Relaxed structures: Hg0.25Mg0.75S0.875Te0.125/GaAs0.1875P0.375Sb0.4375 on Ge0.9375Sn0.0625(110)

Each layer is strained to the substrate's lattice, and an alloy is one quasirandom cell.

Bulk Hg0.25Mg0.75S0.875Te0.125, strained in its (110) plane (4 Hg, 12 Mg, 14 S and 2 Te atoms), relaxed in r2SCAN+rVV10:
32
Lattice="8.0681 0 0 0 11.41 0 0 0 8.3322" pbc="T T T"
Mg 4.027 0.024 1.023
S 2.05 4.085 1.05
S 6.008 4.151 1.029
Hg 0.012 5.644 0.987
S 2.145 9.929 1.016
S 5.967 9.972 1.002
Hg 4.004 5.766 1.052
Hg 0.055 11.381 1.053
Mg 6.049 2.622 2.899
S 3.987 1.331 3.1
Mg 2.19 8.803 3.143
Mg 5.878 8.782 3.13
S 0.046 1.376 3.198
Mg 2.023 2.846 3.179
Te 0.017 7.233 3.207
S 4.015 7.229 3.174
Te 6.017 4.275 5.053
Mg 4.031 0.052 5.21
Mg 3.855 5.878 5.211
S 2.051 10.025 5.244
S 6.011 10.031 5.245
Mg 8.067 11.358 5.208
S 2.067 4.212 5.26
Mg 0.181 5.708 5.446
S 0.096 1.333 7.227
S 3.892 1.273 7.298
Hg 5.997 2.699 7.268
Mg 2.033 2.825 7.293
S 4.013 7.214 7.25
S 0.025 7.253 7.288
Mg 2.035 8.645 7.29
Mg 6.041 8.604 7.283

Bulk GaAs0.1875P0.375Sb0.4375, strained in its (110) plane (3 As, 16 Ga, 6 P and 7 Sb atoms), relaxed in r2SCAN+rVV10:
32
Lattice="8.0681 0 0 0 11.41 0 0 0 8.2126" pbc="T T T"
Ga 4.033 5.861 0.852
Ga 0.15 0.034 1.013
Sb 1.974 4.32 1.005
Sb 6.104 4.321 0.99
Ga 0.009 5.981 0.969
P 1.949 9.917 0.999
Sb 6.076 9.939 1.013
Ga 3.845 11.275 1.026
As 0.067 1.351 3.129
Sb 3.992 1.351 3.132
Ga 6.157 2.775 3.078
As 0.051 7.194 3.126
Sb 4.001 7.179 3.106
Ga 1.926 8.719 3.081
Ga 6.159 8.591 3.247
Ga 1.934 2.942 3.255
Ga 4.038 11.129 5.143
P 1.95 4.34 5.175
Sb 6.079 4.31 5.165
Ga 0.125 5.827 5.192
P 1.983 9.922 5.15
P 6.103 9.926 5.171
Ga 0.021 11.299 5.156
Ga 3.87 5.706 5.263
Ga 1.911 2.899 7.029
Ga 6.066 8.463 7.042
As 0.071 1.331 7.143
Sb 3.988 1.348 7.142
P 0.034 7.211 7.138
P 3.988 7.208 7.116
Ga 6.175 2.718 7.186
Ga 1.988 8.585 7.166

A superlattice of the two layers (6 As, 32 Ga, 8 Hg, 24 Mg, 12 P, 28 S, 14 Sb and 4 Te atoms), relaxed in r2SCAN:
128
Lattice="8.0681 0 0 0 11.41 0 0 0 33.0895" pbc="T T T"
Hg 0.011 5.791 0.705
Hg 4.006 5.852 0.835
Hg 0.043 0.035 0.863
S 2.051 9.746 0.941
S 2.015 4.1 1.035
S 6.051 4.109 1.045
S 6.023 9.751 0.978
Mg 4.015 11.14 1.199
Mg 6.055 2.455 2.862
Mg 2.02 2.674 3.101
Mg 5.913 8.538 3.146
Mg 2.141 8.586 3.106
S 0.05 1.208 3.189
S 3.993 1.155 3.168
Te 0.021 6.978 3.212
S 4.003 7.072 3.171
Te 6.005 4.118 5.017
S 2.076 4.009 5.213
Mg 3.826 5.709 5.182
S 2.039 9.838 5.205
S 6.027 9.86 5.211
Mg 0.008 11.203 5.187
Mg 4.025 11.252 5.243
Mg 0.198 5.492 5.468
S 0.094 1.155 7.214
Hg 5.997 2.538 7.214
Mg 2.038 2.628 7.241
S 4.007 7.038 7.221
Mg 6.043 8.407 7.215
S 3.901 1.09 7.304
S 0.024 7.055 7.291
Mg 2.024 8.454 7.252
S 2.053 3.921 9.308
S 6.02 3.971 9.337
S 2.135 9.731 9.324
S 5.966 9.771 9.272
Mg 4.021 11.23 9.336
Hg 0.013 5.487 9.368
Hg 4.022 5.587 9.358
Hg 0.046 11.192 9.364
Mg 6.051 2.447 11.205
S 3.997 1.144 11.398
Mg 2.039 2.65 11.39
Mg 5.895 8.579 11.38
S 0.052 1.206 11.508
S 4.019 7.056 11.492
Mg 2.191 8.622 11.455
Te 0.031 7.042 11.616
Te 6.01 4.073 13.367
S 2.069 4.023 13.455
Mg 3.847 5.688 13.51
S 2.056 9.881 13.548
S 6.028 9.874 13.452
Mg 0.006 11.214 13.527
Mg 4.047 11.283 13.504
Mg 0.186 5.473 13.853
Mg 2.036 2.603 15.433
Mg 6.044 8.394 15.402
S 0.108 1.139 15.603
S 3.962 1.144 15.586
S 3.958 7.093 15.557
S 0.061 7.12 15.676
Mg 2.016 8.625 15.661
Hg 6.07 2.698 15.78
Sb 1.945 4.309 17.625
Ga 3.954 5.891 17.621
Sb 6.075 10.027 17.643
Ga 3.876 11.402 17.633
Ga 0.122 0.108 17.741
P 1.96 10.081 17.746
Sb 6.082 4.469 17.769
Ga 0.055 6.031 17.792
Sb 3.982 1.524 19.738
As 0.067 1.527 19.805
Ga 6.149 2.923 19.844
Sb 3.993 7.349 19.789
As 0.067 7.39 19.836
Ga 1.948 8.928 19.809
Ga 6.15 8.777 19.915
Ga 1.935 3.123 19.96
Ga 0.01 0.064 21.827
Ga 4.038 11.31 21.775
P 1.949 4.51 21.887
Sb 6.079 4.488 21.902
Ga 3.867 5.876 21.949
Ga 0.126 6.002 21.885
P 1.982 10.108 21.87
P 6.095 10.092 21.859
Ga 1.913 3.071 23.746
Ga 6.062 8.643 23.744
As 0.065 1.507 23.822
Sb 3.996 1.525 23.796
P 0.035 7.39 23.821
P 3.987 7.38 23.801
Ga 6.178 2.9 23.924
Ga 1.992 8.762 23.866
Ga 4.03 6.029 25.741
Ga 0.007 6.151 25.845
Ga 3.849 0.05 25.903
Ga 0.149 0.207 25.894
Sb 1.972 4.488 25.949
Sb 6.101 4.492 25.949
P 1.954 10.101 25.899
Sb 6.075 10.113 25.942
As 0.075 1.521 28.008
Sb 3.988 1.515 28.032
Ga 6.158 2.926 28.035
As 0.055 7.383 27.976
Sb 3.998 7.365 27.982
Ga 1.93 8.915 27.979
Ga 1.941 3.113 28.221
Ga 6.158 8.772 28.194
Ga 0.01 0.089 30.038
Ga 0.122 5.991 29.992
Sb 6.079 4.483 30.112
Ga 3.876 5.857 30.098
P 1.981 10.118 30.051
P 6.094 10.121 30.131
Ga 4.034 11.35 30.085
P 1.952 4.499 30.169
P 4.013 7.331 31.947
P 0.019 7.357 31.906
Ga 2.016 8.64 31.947
As 0.009 1.597 31.964
Ga 6.054 8.62 31.983
Ga 1.974 3.028 32.056
Sb 3.991 1.433 32.183
Ga 6.071 2.927 32.167
